Relaxed structures from a DFT study of Ag on Co's site at the basal ⟨a⟩ edge dislocation in Co (P63/mmc)

They can include metastable forms and reference structures, such as a clean host or a free molecule. Learned potentials proposed many of the starting structures, and made any amorphous part.

The defect in the dipole's cell (AgCo743, net moment 1233.1 μB), relaxed in RPBE with the first 504 atoms held:
744
Lattice="39.1538 0 0 0.0682 24.4975 2.1788 0 0 8.7151" pbc="T T T"
Co 9.427 5.296 0.511
Co 12.111 5.293 0.528
Co 4.012 5.225 0.642
Co 6.728 5.303 0.561
Co 14.832 5.261 0.603
Co 19.924 0.987 0.742
Co 1.569 1.085 0.725
Co 17.309 1.12 0.718
Co 4.181 1.202 0.7
Co 14.694 1.227 0.691
Co 6.795 1.272 0.68
Co 9.428 1.291 0.673
Co 12.07 1.279 0.676
Co 25.227 4.828 0.71
Co 27.77 4.785 0.712
Co 30.311 4.782 0.713
Co 32.853 4.818 0.712
Co 22.678 4.904 0.705
Co 35.397 4.888 0.71
Co 20.113 5.01 0.694
Co 37.952 4.985 0.704
Co 1.378 5.101 0.686
Co 17.511 5.135 0.667
Co 27.724 0.73 0.791
Co 25.126 0.775 0.777
Co 22.529 0.862 0.76
Co 5.88 9.446 0.857
Co 10.704 9.447 0.927
Co 8.297 9.457 0.914
Co 13.114 9.45 0.887
Co 8.098 3.301 1.234
Co 10.758 3.294 1.22
Co 2.815 3.167 1.345
Co 16.056 3.208 1.316
Co 5.452 3.277 1.287
Co 13.414 3.287 1.257
Co 29.032 2.748 1.447
Co 23.881 2.838 1.432
Co 26.457 2.773 1.443
Co 31.605 2.765 1.446
Co 34.178 2.823 1.438
Co 21.295 2.939 1.408
Co 36.756 2.914 1.421
Co 0.197 3.033 1.391
Co 18.688 3.068 1.37
Co 26.546 6.84 1.409
Co 29.05 6.818 1.407
Co 31.555 6.834 1.409
Co 24.046 6.899 1.417
Co 34.058 6.886 1.416
Co 21.556 6.989 1.432
Co 36.555 6.968 1.428
Co 39.034 7.077 1.449
Co 24.162 10.996 1.392
Co 21.711 11.099 1.433
Co 21.816 15.221 1.413
Co 19.091 7.109 1.463
Co 2.326 7.209 1.496
Co 16.668 7.256 1.538
Co 19.27 11.233 1.478
Co 16.831 11.371 1.524
Co 19.377 15.364 1.459
Co 16.923 15.485 1.489
Co 7.018 15.61 1.521
Co 9.498 15.634 1.53
Co 11.977 15.621 1.527
Co 14.454 15.571 1.511
Co 4.726 7.351 1.606
Co 4.603 11.448 1.552
Co 7.053 11.51 1.598
Co 9.497 11.519 1.625
Co 11.937 11.513 1.614
Co 14.385 11.471 1.573
Co 7.105 7.394 1.748
Co 14.284 7.38 1.679
Co 9.499 7.357 1.81
Co 11.901 7.366 1.789
Co 8.084 5.301 2.708
Co 10.768 5.293 2.689
Co 13.466 5.29 2.739
Co 2.685 5.163 2.847
Co 16.184 5.202 2.819
Co 5.364 5.279 2.782
Co 24.104 8.946 2.848
Co 26.58 8.887 2.831
Co 24.179 13.047 2.793
Co 21.736 13.16 2.842
Co 21.909 17.282 2.842
Co 23.828 0.813 2.948
Co 21.228 0.921 2.93
Co 0.264 1.021 2.915
Co 2.875 1.147 2.892
Co 18.617 1.054 2.909
Co 5.487 1.244 2.867
Co 16.001 1.18 2.883
Co 8.109 1.286 2.854
Co 10.75 1.288 2.852
Co 13.384 1.26 2.861
Co 26.499 4.802 2.89
Co 29.041 4.779 2.891
Co 31.582 4.795 2.891
Co 34.124 4.849 2.89
Co 23.953 4.862 2.887
Co 36.673 4.933 2.886
Co 0.084 5.042 2.875
Co 21.398 4.954 2.88
Co 18.818 5.07 2.862
Co 21.639 9.041 2.872
Co 19.189 9.169 2.905
Co 2.234 9.27 2.934
Co 19.297 13.301 2.887
Co 16.854 13.429 2.932
Co 19.474 17.422 2.902
Co 17 17.535 2.927
Co 14.507 17.618 2.94
Co 6.996 17.656 2.944
Co 9.501 17.681 2.947
Co 12.005 17.668 2.946
Co 17.234 21.588 2.938
Co 4.356 21.657 2.92
Co 6.929 21.723 2.91
Co 12.077 21.736 2.91
Co 14.652 21.68 2.919
Co 9.502 21.751 2.907
Co 26.424 0.747 2.964
Co 16.754 9.315 2.956
Co 4.665 9.403 2.997
Co 14.325 9.43 3.032
Co 4.591 13.5 2.958
Co 14.402 13.522 2.971
Co 7.047 13.562 2.987
Co 9.499 13.581 2.998
Co 11.949 13.57 2.994
Co 22.46 21.324 3.022
Co 19.834 21.465 2.972
Co 9.501 9.449 3.107
Co 7.091 9.462 3.068
Co 11.908 9.45 3.091
Co 6.774 3.299 3.437
Co 9.428 3.297 3.399
Co 12.088 3.293 3.412
Co 1.503 3.099 3.549
Co 17.375 3.14 3.523
Co 4.133 3.23 3.496
Co 14.736 3.26 3.465
Co 25.169 2.801 3.617
Co 27.744 2.755 3.625
Co 30.319 2.752 3.626
Co 32.892 2.789 3.622
Co 22.59 2.884 3.6
Co 35.466 2.864 3.609
Co 19.995 3.001 3.57
Co 38.051 2.971 3.586
Co 27.798 6.824 3.586
Co 30.302 6.821 3.586
Co 22.799 6.94 3.602
Co 25.295 6.865 3.591
Co 32.807 6.855 3.591
Co 35.308 6.923 3.6
Co 20.319 7.046 3.622
Co 37.798 7.02 3.615
Co 1.109 7.141 3.646
Co 22.936 11.042 3.591
Co 25.389 10.961 3.555
Co 20.49 11.164 3.634
Co 23.031 15.149 3.56
Co 20.598 15.294 3.617
Co 15.861 19.616 3.647
Co 5.689 19.667 3.643
Co 8.231 19.712 3.642
Co 10.772 19.718 3.642
Co 13.314 19.685 3.644
Co 21.213 23.411 3.63
Co 18.601 23.545 3.607
Co 3.012 23.633 3.595
Co 5.606 23.722 3.579
Co 13.402 23.739 3.573
Co 15.998 23.662 3.589
Co 8.2 23.768 3.565
Co 10.802 23.773 3.561
Co 17.873 7.18 3.671
Co 3.531 7.281 3.721
Co 18.051 11.304 3.68
Co 3.38 11.396 3.708
Co 15.61 11.429 3.727
Co 18.152 15.428 3.654
Co 15.69 15.533 3.68
Co 5.779 15.585 3.692
Co 8.258 15.627 3.706
Co 10.738 15.632 3.709
Co 13.216 15.601 3.699
Co 23.664 19.266 3.73
Co 21.01 19.397 3.677
Co 18.421 19.517 3.656
Co 23.829 23.294 3.657
Co 15.473 7.331 3.782
Co 5.828 11.487 3.755
Co 8.277 11.519 3.794
Co 10.717 11.517 3.803
Co 13.16 11.499 3.775
Co 5.916 7.396 3.861
Co 13.095 7.382 3.925
Co 8.299 7.373 3.97
Co 10.701 7.354 3.988
Co 6.728 5.302 4.919
Co 9.427 5.296 4.868
Co 12.111 5.294 4.886
Co 14.694 1.227 5.049
Co 6.795 1.272 5.037
Co 9.428 1.291 5.031
Co 12.07 1.279 5.034
Co 1.378 5.101 5.043
Co 17.511 5.135 5.024
Co 4.011 5.226 4.999
Co 14.831 5.261 4.96
Co 25.342 8.911 5.017
Co 27.82 8.871 5.004
Co 22.87 8.989 5.038
Co 22.956 13.097 4.997
Co 20.517 13.23 5.044
Co 23.109 17.205 4.966
Co 27.724 0.73 5.149
Co 25.126 0.775 5.135
Co 22.529 0.862 5.118
Co 19.924 0.987 5.099
Co 1.569 1.085 5.083
Co 17.309 1.12 5.075
Co 4.181 1.202 5.058
Co 25.227 4.828 5.067
Co 27.77 4.785 5.07
Co 30.311 4.782 5.07
Co 32.853 4.818 5.07
Co 22.678 4.904 5.063
Co 35.397 4.888 5.068
Co 20.113 5.01 5.052
Co 37.952 4.985 5.061
Co 20.412 9.102 5.065
Co 1.014 9.201 5.09
Co 17.97 9.241 5.106
Co 3.45 9.34 5.14
Co 18.077 13.368 5.088
Co 15.628 13.481 5.131
Co 20.697 17.355 5.057
Co 18.241 17.482 5.096
Co 5.744 17.63 5.119
Co 13.257 17.647 5.123
Co 15.755 17.58 5.113
Co 8.248 17.673 5.125
Co 10.753 17.679 5.126
Co 18.531 21.53 5.132
Co 15.941 21.639 5.106
Co 5.642 21.695 5.093
Co 8.215 21.742 5.087
Co 10.789 21.749 5.087
Co 13.364 21.713 5.092
Co 5.88 9.446 5.214
Co 15.539 9.382 5.171
Co 13.114 9.45 5.245
Co 5.819 13.536 5.153
Co 8.274 13.576 5.174
Co 10.724 13.579 5.176
Co 13.175 13.552 5.164
Co 23.78 21.263 5.231
Co 21.144 21.395 5.174
Co 10.704 9.447 5.285
Co 8.297 9.457 5.272
Co 5.452 3.278 5.645
Co 8.099 3.301 5.591
Co 10.759 3.294 5.577
Co 13.414 3.287 5.615
Co 0.197 3.033 5.748
Co 18.688 3.068 5.727
Co 2.815 3.167 5.703
Co 16.056 3.208 5.674
Co 24.162 10.996 5.749
Co 6.902 23.75 5.75
Co 9.5 23.775 5.739
Co 12.103 23.761 5.744
Co 29.031 2.748 5.805
Co 23.881 2.838 5.789
Co 26.457 2.773 5.801
Co 31.605 2.765 5.803
Co 34.178 2.823 5.795
Co 21.295 2.939 5.766
Co 36.756 2.914 5.778
Co 26.546 6.84 5.767
Co 29.05 6.818 5.765
Co 31.555 6.834 5.767
Co 24.046 6.899 5.774
Co 34.058 6.886 5.774
Co 21.556 6.989 5.789
Co 36.555 6.968 5.786
Co 19.091 7.109 5.82
Co 39.034 7.077 5.806
Co 21.711 11.099 5.791
Co 19.27 11.233 5.835
Co 21.816 15.221 5.771
Co 19.377 15.364 5.816
Co 16.923 15.485 5.847
Co 19.71 19.459 5.843
Co 17.138 19.57 5.829
Co 6.96 19.694 5.821
Co 9.501 19.72 5.82
Co 12.043 19.706 5.822
Co 14.587 19.655 5.824
Co 22.522 23.348 5.822
Co 25.137 23.254 5.847
Co 19.906 23.478 5.797
Co 17.298 23.608 5.777
Co 4.309 23.683 5.766
Co 14.7 23.706 5.76
Co 2.326 7.209 5.854
Co 16.668 7.256 5.895
Co 4.603 11.448 5.91
Co 16.831 11.371 5.882
Co 14.385 11.471 5.93
Co 7.018 15.61 5.879
Co 9.498 15.634 5.888
Co 11.977 15.621 5.884
Co 14.454 15.571 5.869
Co 22.325 19.331 5.877
Co 4.726 7.352 5.964
Co 14.284 7.38 6.036
Co 7.053 11.51 5.956
Co 9.497 11.519 5.982
Co 11.937 11.513 5.972
Co 7.105 7.393 6.106
Co 11.901 7.366 6.147
Co 9.498 7.357 6.167
Co 10.768 5.293 7.047
Co 5.364 5.28 7.14
Co 8.084 5.301 7.065
Co 13.467 5.29 7.097
Co 2.875 1.147 7.249
Co 5.487 1.244 7.225
Co 16.001 1.18 7.24
Co 8.109 1.286 7.211
Co 10.75 1.288 7.21
Co 13.385 1.26 7.218
Co 26.499 4.802 7.247
Co 29.041 4.779 7.249
Co 31.582 4.795 7.249
Co 34.124 4.849 7.248
Co 23.953 4.862 7.244
Co 36.673 4.933 7.244
Co 0.084 5.042 7.233
Co 21.398 4.954 7.237
Co 18.818 5.07 7.22
Co 2.685 5.163 7.205
Co 16.184 5.202 7.176
Co 24.104 8.946 7.205
Co 26.58 8.887 7.188
Co 21.639 9.041 7.229
Co 24.179 13.047 7.151
Co 21.736 13.16 7.199
Co 19.297 13.3 7.245
Co 21.909 17.282 7.2
Co 26.424 0.747 7.322
Co 23.828 0.813 7.305
Co 21.228 0.921 7.288
Co 0.264 1.021 7.273
Co 18.617 1.054 7.266
Co 19.189 9.169 7.262
Co 2.234 9.27 7.291
Co 16.754 9.314 7.314
Co 16.854 13.429 7.289
Co 4.591 13.5 7.315
Co 14.402 13.522 7.328
Co 7.047 13.562 7.345
Co 19.474 17.422 7.259
Co 17.001 17.535 7.285
Co 14.507 17.618 7.297
Co 6.996 17.656 7.302
Co 9.501 17.681 7.305
Co 12.005 17.668 7.304
Co 19.834 21.465 7.33
Co 17.234 21.588 7.296
Co 4.356 21.658 7.278
Co 6.929 21.723 7.268
Co 12.077 21.736 7.267
Co 14.652 21.68 7.276
Co 9.502 21.751 7.265
Co 4.665 9.403 7.354
Co 14.325 9.43 7.389
Co 7.091 9.461 7.426
Co 11.908 9.45 7.449
Co 9.499 13.581 7.356
Co 11.949 13.57 7.351
Co 22.461 21.324 7.38
Co 9.501 9.449 7.464
Co 6.773 3.299 7.794
Co 9.428 3.296 7.756
Co 12.088 3.293 7.769
Co 14.736 3.26 7.823
Co 19.995 3.001 7.927
Co 38.051 2.971 7.944
Co 1.503 3.099 7.906
Co 17.375 3.14 7.881
Co 4.133 3.23 7.853
Co 27.798 6.824 7.944
Co 30.302 6.821 7.944
Co 25.295 6.865 7.948
Co 32.807 6.855 7.948
Co 22.936 11.042 7.948
Co 25.389 10.961 7.912
Co 23.031 15.149 7.917
Co 5.605 23.722 7.937
Co 13.402 23.739 7.93
Co 15.998 23.662 7.947
Co 8.2 23.768 7.922
Co 10.802 23.773 7.919
Co 25.169 2.801 7.975
Co 27.744 2.755 7.982
Co 30.319 2.752 7.983
Co 32.892 2.789 7.979
Co 22.59 2.884 7.958
Co 35.466 2.864 7.967
Co 22.799 6.94 7.959
Co 35.308 6.923 7.958
Co 20.319 7.046 7.98
Co 37.798 7.02 7.973
Co 1.109 7.141 8.003
Co 17.873 7.18 8.028
Co 20.49 11.164 7.992
Co 18.051 11.304 8.037
Co 20.598 15.294 7.975
Co 18.152 15.428 8.011
Co 15.69 15.532 8.037
Co 5.779 15.585 8.049
Co 21.01 19.397 8.035
Co 18.421 19.517 8.013
Co 15.861 19.616 8.005
Co 5.689 19.667 8
Co 8.231 19.712 7.999
Co 10.772 19.718 8
Co 13.314 19.685 8.001
Co 23.829 23.294 8.014
Co 21.214 23.411 7.987
Co 18.601 23.545 7.965
Co 3.012 23.633 7.953
Co 3.531 7.281 8.078
Co 15.473 7.33 8.139
Co 3.38 11.396 8.066
Co 15.61 11.429 8.085
Co 5.828 11.487 8.112
Co 13.16 11.5 8.132
Co 8.258 15.627 8.063
Co 10.738 15.632 8.067
Co 13.216 15.601 8.056
Co 23.664 19.265 8.088
Co 5.916 7.397 8.218
Co 8.276 11.519 8.152
Co 10.717 11.517 8.16
Co 8.298 7.372 8.327
Co 10.701 7.354 8.346
Co 13.095 7.382 8.282
Co 23.109 17.205 9.323
Co 25.342 8.911 9.374
Co 27.82 8.871 9.362
Co 22.87 8.989 9.395
Co 20.412 9.102 9.423
Co 1.014 9.201 9.448
Co 22.956 13.097 9.354
Co 20.517 13.23 9.401
Co 18.077 13.368 9.446
Co 20.697 17.355 9.415
Co 5.642 21.695 9.45
Co 8.215 21.742 9.444
Co 10.789 21.749 9.444
Co 13.364 21.713 9.449
Co 17.97 9.241 9.464
Co 3.45 9.34 9.498
Co 15.539 9.382 9.529
Co 5.819 13.536 9.511
Co 15.628 13.481 9.489
Co 8.274 13.576 9.531
Co 10.724 13.579 9.534
Co 13.175 13.551 9.521
Co 18.241 17.482 9.453
Co 5.744 17.63 9.477
Co 13.257 17.647 9.48
Co 15.755 17.58 9.471
Co 8.248 17.673 9.482
Co 10.753 17.679 9.484
Co 21.144 21.395 9.532
Co 18.531 21.53 9.49
Co 15.941 21.639 9.463
Co 23.78 21.263 9.588
Co 17.298 23.608 10.134
Co 4.309 23.683 10.124
Co 6.902 23.75 10.108
Co 14.7 23.706 10.117
Co 9.5 23.776 10.097
Co 12.103 23.761 10.102
Co 22.325 19.33 10.234
Co 19.71 19.459 10.2
Co 17.138 19.57 10.187
Co 6.96 19.694 10.178
Co 9.501 19.72 10.178
Co 12.043 19.706 10.179
Co 14.587 19.655 10.181
Co 22.522 23.348 10.18
Co 25.137 23.254 10.204
Co 19.906 23.478 10.154
Co 38.118 0.959 0.746
Co 30.323 0.734 0.793
Co 32.922 0.765 0.781
Co 35.518 0.846 0.764
Co 24.245 15.087 1.342
Co 26.615 10.936 1.364
Co 29.066 10.917 1.355
Co 31.517 10.922 1.361
Co 33.972 10.972 1.381
Co 36.428 11.061 1.423
Co 36.343 15.181 1.401
Co 38.782 15.323 1.449
Co 38.874 11.194 1.464
Co 2.16 11.331 1.507
Co 2.08 15.452 1.482
Co 4.544 15.548 1.504
Co 29.036 17.149 2.538
Co 26.653 17.124 2.584
Co 31.364 17.088 2.587
Co 26.626 12.989 2.748
Co 29.066 12.976 2.728
Co 31.508 12.982 2.742
Co 24.291 17.135 2.714
Ag 33.858 17.206 2.694
Co 29.058 8.864 2.823
Co 31.538 8.878 2.829
Co 34.017 8.929 2.845
Co 33.968 13.004 2.783
Co 36.417 13.123 2.83
Co 36.36 17.226 2.825
Co 36.817 0.899 2.936
Co 36.49 9.014 2.866
Co 38.947 9.132 2.893
Co 38.857 13.257 2.874
Co 2.143 13.393 2.916
Co 38.723 17.387 2.896
Co 2.022 17.506 2.921
Co 4.5 17.596 2.935
Co 1.776 21.559 2.942
Co 29.023 0.725 2.972
Co 31.623 0.744 2.968
Co 34.219 0.799 2.953
Co 35.72 21.326 3.02
Co 38.332 21.436 2.978
Co 25.099 21.222 3.08
Co 27.747 21.205 3.125
Co 30.413 21.198 3.127
Co 33.047 21.248 3.098
Co 27.866 15.047 3.433
Co 30.27 15.034 3.434
Co 27.84 10.921 3.537
Co 30.29 10.918 3.535
Co 32.743 10.943 3.549
Co 32.688 14.994 3.482
Co 25.456 15.053 3.485
Co 35.203 11.011 3.582
Co 37.654 11.127 3.623
Co 35.147 15.081 3.562
Co 37.577 15.244 3.611
Co 0.859 15.39 3.647
Co 3.146 19.591 3.648
Co 36.963 23.394 3.64
Co 0.413 23.512 3.615
Co 0.942 11.262 3.665
Co 3.312 15.504 3.673
Co 37.151 19.371 3.686
Co 0.589 19.489 3.658
Co 26.446 23.228 3.676
Co 29.081 23.209 3.681
Co 31.711 23.235 3.678
Co 34.346 23.286 3.66
Co 26.384 19.206 3.811
Co 29.077 19.206 3.84
Co 31.776 19.178 3.805
Co 34.519 19.387 3.783
Co 27.859 17.138 4.731
Co 30.252 17.133 4.738
Co 25.481 17.111 4.819
Co 25.403 13.01 4.948
Co 27.848 12.981 4.913
Co 30.287 12.971 4.912
Co 32.735 12.993 4.945
Co 32.619 17.061 4.887
Co 30.298 8.867 5.003
Co 32.778 8.899 5.015
Co 35.254 8.966 5.034
Co 35.191 13.066 4.988
Co 37.634 13.188 5.034
Co 35.08 17.212 4.972
Co 37.491 17.32 5.046
Co 30.323 0.729 5.149
Co 32.923 0.767 5.139
Co 35.517 0.843 5.124
Co 38.116 0.957 5.105
Co 37.72 9.07 5.057
Co 0.921 13.328 5.075
Co 3.366 13.451 5.116
Co 0.778 17.45 5.09
Co 3.254 17.555 5.109
Co 0.478 21.499 5.138
Co 3.067 21.612 5.109
Co 37.021 21.372 5.179
Co 26.421 21.208 5.285
Co 29.074 21.205 5.306
Co 31.739 21.195 5.286
Co 34.383 21.276 5.264
Co 26.663 15.045 5.633
Co 29.068 15.047 5.605
Co 31.475 15.023 5.637
Co 26.615 10.936 5.722
Co 29.064 10.916 5.714
Co 31.516 10.926 5.719
Co 33.973 10.971 5.741
Co 24.244 15.087 5.7
Co 33.916 15.059 5.685
Co 36.428 11.064 5.78
Co 38.875 11.194 5.823
Co 36.348 15.19 5.754
Co 38.786 15.325 5.808
Co 2.081 15.452 5.84
Co 38.452 19.43 5.848
Co 1.869 19.542 5.831
Co 4.418 19.633 5.824
Co 33.023 23.251 5.846
Co 35.656 23.334 5.829
Co 38.265 23.448 5.807
Co 1.714 23.575 5.784
Co 2.161 11.331 5.865
Co 4.544 15.548 5.862
Co 35.842 19.32 5.9
Co 27.762 23.215 5.859
Co 30.402 23.212 5.857
Co 25.023 19.219 5.95
Co 27.731 19.205 6.011
Co 30.409 19.206 6.002
Co 33.131 19.198 5.952
Co 26.671 17.123 6.94
Co 29.066 17.143 6.902
Co 31.465 17.131 6.946
Co 33.868 17.095 7.049
Co 26.628 12.99 7.105
Co 29.069 12.979 7.087
Co 31.512 12.977 7.105
Co 33.96 13.019 7.142
Co 24.296 17.137 7.071
Co 29.058 8.864 7.181
Co 31.537 8.877 7.187
Co 34.017 8.928 7.203
Co 36.489 9.014 7.224
Co 36.415 13.121 7.185
Co 38.854 13.262 7.233
Co 36.276 17.249 7.167
Co 38.701 17.387 7.247
Co 29.021 0.729 7.329
Co 31.622 0.742 7.323
Co 34.22 0.8 7.308
Co 36.817 0.899 7.292
Co 38.947 9.132 7.251
Co 2.142 13.394 7.274
Co 2.012 17.506 7.279
Co 4.498 17.596 7.293
Co 38.328 21.432 7.337
Co 1.774 21.557 7.301
Co 25.098 21.223 7.437
Co 33.056 21.214 7.447
Co 35.704 21.304 7.396
Co 27.745 21.207 7.481
Co 30.393 21.212 7.475
Co 27.87 15.049 7.792
Co 30.277 15.043 7.79
Co 25.458 15.053 7.841
Co 32.691 15.05 7.826
Co 27.84 10.923 7.895
Co 30.289 10.917 7.893
Co 32.744 10.943 7.906
Co 35.201 11.014 7.936
Co 35.129 15.1 7.884
Co 37.652 11.127 7.98
Co 0.941 11.263 8.022
Co 37.561 15.254 7.964
Co 0.852 15.393 8.004
Co 3.31 15.505 8.03
Co 37.147 19.365 8.046
Co 0.585 19.485 8.016
Co 3.145 19.591 8.005
Co 26.445 23.229 8.033
Co 29.08 23.213 8.041
Co 31.718 23.229 8.03
Co 34.338 23.281 8.012
Co 36.957 23.383 7.996
Co 0.412 23.511 7.973
Co 31.726 19.226 8.149
Co 34.469 19.238 8.094
Co 26.382 19.205 8.166
Co 29.061 19.208 8.198
Co 27.864 17.14 9.087
Co 30.262 17.131 9.085
Co 32.659 17.162 9.121
Co 25.482 17.111 9.174
Co 35.107 17.146 9.217
Co 25.404 13.011 9.305
Co 27.849 12.984 9.27
Co 30.289 12.977 9.271
Co 32.736 12.994 9.297
Co 35.194 13.062 9.341
Co 30.298 8.866 9.361
Co 32.777 8.897 9.372
Co 35.255 8.967 9.391
Co 37.72 9.069 9.414
Co 37.634 13.189 9.389
Co 0.921 13.33 9.432
Co 37.494 17.318 9.393
Co 0.779 17.449 9.446
Co 3.366 13.451 9.474
Co 3.254 17.555 9.464
Co 37.019 21.36 9.541
Co 0.477 21.496 9.495
Co 3.067 21.612 9.466
Co 26.42 21.208 9.642
Co 31.704 21.24 9.635
Co 34.394 21.263 9.591
Co 29.072 21.209 9.667
Co 26.668 15.046 9.99
Co 29.078 15.049 9.963
Co 31.494 15.047 9.976
Co 33.908 15.018 10.014
Co 1.713 23.574 10.141
Co 35.819 19.283 10.245
Co 38.447 19.426 10.206
Co 1.869 19.541 10.188
Co 4.418 19.633 10.181
Co 27.76 23.216 10.217
Co 30.392 23.227 10.222
Co 33.033 23.25 10.204
Co 35.652 23.338 10.181
Co 38.261 23.446 10.162
Co 25.023 19.217 10.309
Co 33.055 19.347 10.259
Co 27.727 19.208 10.37
Co 30.4 19.205 10.365
